Relaxed structures: Fm-3m Ag(100) on Fm-3m HfC(100)

13 cells of Ag(100) on 10 of HfC(100), with [05-1] along [01-2]; the film is strained by −0.5% and −0.5% in the plane and +0.6% along its normal. The learned potential PET-MAD placed the film on the substrate, for up to three pairs of terminations. DFT then relaxed up to 6 Å on each side of the interface, with the rest of the substrate held and the rest of the film rigid, and the same atoms of each slab alone.

The interface (Ag78C50Hf50), relaxed in r2SCAN+rVV10:
178
Lattice="3.2753 9.826 0 -9.826 3.2753 0 0 0 35.84" pbc="T T F"
Hf -0.001 0 7.034
C -1.639 1.635 6.953
Hf -6.551 3.275 7.034
Hf -3.276 3.275 7.034
Hf -0.001 3.275 7.034
C -8.19 4.91 6.953
C -4.914 4.91 6.953
C -1.639 4.91 6.953
C 1.636 4.91 6.953
Hf -6.551 6.551 7.034
Hf -3.276 6.551 7.034
Hf -0.001 6.551 7.034
C -4.914 8.185 6.953
C -1.639 8.185 6.953
C 1.636 8.185 6.953
Hf -6.551 9.826 7.034
Hf -3.276 9.826 7.034
Hf -0.001 9.826 7.034
C -4.914 11.461 6.953
C -1.639 11.461 6.953
C -6.553 3.273 9.237
C -3.277 3.273 9.237
C -0.002 3.273 9.237
C -6.553 6.548 9.237
C -3.277 6.548 9.237
C -0.002 6.549 9.237
C -6.553 9.824 9.237
C -3.277 9.824 9.237
C -0.002 9.824 9.237
C 3.273 9.824 9.237
Hf -4.912 1.638 9.292
Hf -1.637 1.639 9.292
Hf -8.188 4.914 9.292
Hf -4.912 4.914 9.292
Hf -1.637 4.914 9.292
Hf 1.638 4.914 9.292
Hf -4.912 8.189 9.292
Hf -1.637 8.189 9.292
Hf 1.638 8.189 9.292
Hf -4.912 11.464 9.292
Hf 0 0 11.569
C -4.913 1.638 11.569
C -1.638 1.638 11.569
Hf -6.551 3.275 11.569
Hf -3.275 3.275 11.569
Hf 0 3.275 11.569
C -8.188 4.913 11.569
C -4.913 4.913 11.569
C -1.638 4.913 11.569
C 1.638 4.913 11.569
Hf -6.551 6.551 11.569
Hf -3.275 6.551 11.569
Hf 0 6.551 11.569
C -4.913 8.188 11.569
C -1.638 8.188 11.569
C 1.638 8.188 11.569
Hf -6.551 9.826 11.569
Hf -3.275 9.826 11.569
Hf 0 9.826 11.569
C -4.913 11.464 11.569
Hf -1.638 1.638 13.853
C -6.551 3.276 13.909
C -3.273 3.276 13.901
C -0.001 3.277 13.902
Hf -8.191 4.916 13.861
Hf -4.91 4.916 13.861
Hf -1.633 4.917 13.858
Hf 1.634 4.919 13.859
C -6.551 6.554 13.902
C -3.275 6.552 13.902
C 0 6.551 13.908
Hf -4.913 8.189 13.853
Hf -1.634 8.183 13.859
Hf 1.632 8.185 13.859
C -6.552 9.826 13.902
C -3.275 9.824 13.9
C 0.001 9.825 13.902
C 3.272 9.826 13.902
Hf -4.916 11.462 13.861
Hf -1.635 11.461 13.86
Hf -6.551 3.277 16.114
Hf -3.284 3.287 16.105
Hf -0.013 3.259 16.112
Hf -6.562 6.544 16.108
Hf -0.001 6.549 16.141
Hf -3.292 6.565 16.114
Hf -6.534 9.815 16.112
Hf -3.265 9.836 16.105
Hf 0.013 9.842 16.113
Hf -6.542 13.092 16.108
C -1.639 1.64 16.231
C -8.187 4.92 16.202
C -4.906 4.911 16.205
C -1.626 4.91 16.235
C 1.642 4.926 16.236
C -4.912 8.189 16.231
C -1.642 8.176 16.234
C 1.624 8.194 16.236
C -4.921 11.466 16.202
C -1.64 11.456 16.204
Ag -4.377 4.97 18.5
Ag -8.272 5.402 18.499
Ag -1.546 10.913 18.5
Ag -5.416 11.345 18.499
Ag -0.365 4.566 18.64
Ag 1.956 6.118 18.623
Ag -1.934 6.88 18.631
Ag 0.397 8.458 18.616
Ag -2.432 2.66 18.723
Ag -3.826 8.961 18.731
Ag -0.789 0.499 18.77
Ag -5.988 7.317 18.763
Ag -6.539 3.245 18.954
Ag -1.722 8.819 20.648
Ag -0.451 2.517 20.709
Ag -4.457 2.985 20.716
Ag -8.608 3.485 20.734
Ag -2.298 4.77 20.654
Ag -6.288 5.309 20.732
Ag 0.011 6.516 20.711
Ag -3.978 6.973 20.708
Ag -8.083 7.48 20.668
Ag 2.317 8.236 20.661
Ag -5.817 9.328 20.704
Ag 0.47 10.504 20.703
Ag -3.513 10.984 20.718
Ag -0.765 0.463 22.743
Ag -2.489 2.73 22.744
Ag -6.535 3.233 22.719
Ag -0.249 4.506 22.747
Ag 2.019 6.253 22.748
Ag -1.995 6.769 22.745
Ag -6.032 7.288 22.744
Ag 0.268 8.52 22.746
Ag -3.766 9.012 22.743
Ag -4.271 4.996 22.768
Ag -8.3 5.502 22.772
Ag -1.503 10.796 22.766
Ag -5.528 11.3 22.769
Ag -0.492 2.48 24.803
Ag -4.523 2.984 24.803
Ag -8.554 3.488 24.803
Ag -2.255 4.747 24.803
Ag -6.287 5.251 24.803
Ag 0.012 6.511 24.803
Ag -4.019 7.015 24.803
Ag -8.05 7.519 24.803
Ag 2.28 8.275 24.803
Ag -1.751 8.778 24.803
Ag -5.783 9.282 24.803
Ag 0.516 10.542 24.803
Ag -3.515 11.046 24.803
Ag -0.746 0.463 26.865
Ag -2.51 2.73 26.865
Ag -6.541 3.234 26.865
Ag -0.242 4.494 26.865
Ag -4.274 4.998 26.865
Ag -8.305 5.502 26.865
Ag 2.025 6.258 26.865
Ag -2.006 6.761 26.865
Ag -6.037 7.265 26.865
Ag 0.261 8.525 26.865
Ag -3.77 9.029 26.865
Ag -1.502 10.793 26.865
Ag -5.533 11.296 26.865
Ag -0.495 2.479 28.887
Ag -4.526 2.983 28.887
Ag -8.558 3.487 28.887
Ag -2.259 4.747 28.887
Ag -6.29 5.251 28.887
Ag 0.009 6.51 28.887
Ag -4.022 7.014 28.887
Ag -8.054 7.518 28.887
Ag 2.276 8.274 28.887
Ag -1.755 8.778 28.887
Ag -5.786 9.282 28.887
Ag 0.513 10.542 28.887
Ag -3.519 11.046 28.887

The strained slab of Fm-3m Ag(100) alone (Ag78), relaxed in r2SCAN+rVV10:
78
Lattice="3.2753 9.826 0 -9.826 3.2753 0 0 0 24" pbc="T T F"
Ag -0.746 0.47 6.907
Ag -2.509 2.737 6.907
Ag -6.54 3.241 6.907
Ag -0.242 4.501 6.907
Ag -4.273 5.005 6.907
Ag -8.304 5.509 6.907
Ag 2.026 6.265 6.907
Ag -2.005 6.769 6.907
Ag -6.037 7.272 6.907
Ag 0.262 8.532 6.907
Ag -3.769 9.036 6.907
Ag -1.502 10.8 6.907
Ag -5.533 11.304 6.907
Ag -0.493 2.485 8.923
Ag -4.524 2.989 8.923
Ag -8.556 3.493 8.923
Ag -2.257 4.753 8.923
Ag -6.288 5.257 8.923
Ag 0.011 6.516 8.923
Ag -4.021 7.02 8.923
Ag -8.052 7.524 8.923
Ag 2.278 8.28 8.923
Ag -1.753 8.784 8.923
Ag -5.784 9.288 8.923
Ag 0.515 10.548 8.923
Ag -3.517 11.052 8.923
Ag -0.744 0.469 10.964
Ag -2.508 2.737 10.964
Ag -6.539 3.241 10.964
Ag -0.24 4.501 10.964
Ag -4.272 5.005 10.964
Ag -8.303 5.508 10.964
Ag 2.027 6.264 10.964
Ag -2.004 6.768 10.964
Ag -6.035 7.272 10.964
Ag 0.263 8.532 10.964
Ag -3.768 9.036 10.964
Ag -1.5 10.8 10.964
Ag -5.531 11.303 10.964
Ag -0.492 2.485 13.026
Ag -4.523 2.989 13.026
Ag -8.554 3.493 13.026
Ag -2.255 4.753 13.026
Ag -6.286 5.257 13.026
Ag 0.012 6.516 13.026
Ag -4.019 7.02 13.026
Ag -8.05 7.524 13.026
Ag 2.28 8.28 13.026
Ag -1.751 8.784 13.026
Ag -5.782 9.288 13.026
Ag 0.516 10.548 13.026
Ag -3.515 11.052 13.026
Ag -0.746 0.468 15.088
Ag -2.51 2.736 15.088
Ag -6.541 3.24 15.088
Ag -0.242 4.499 15.088
Ag -4.274 5.003 15.088
Ag -8.305 5.507 15.088
Ag 2.025 6.263 15.088
Ag -2.006 6.767 15.088
Ag -6.037 7.271 15.088
Ag 0.262 8.531 15.088
Ag -3.77 9.034 15.088
Ag -1.502 10.798 15.088
Ag -5.533 11.302 15.088
Ag -0.495 2.485 17.11
Ag -4.526 2.989 17.11
Ag -8.557 3.493 17.11
Ag -2.259 4.752 17.11
Ag -6.29 5.256 17.11
Ag 0.009 6.516 17.11
Ag -4.022 7.02 17.11
Ag -8.053 7.524 17.11
Ag 2.276 8.28 17.11
Ag -1.755 8.784 17.11
Ag -5.786 9.287 17.11
Ag 0.513 10.547 17.11
Ag -3.518 11.051 17.11
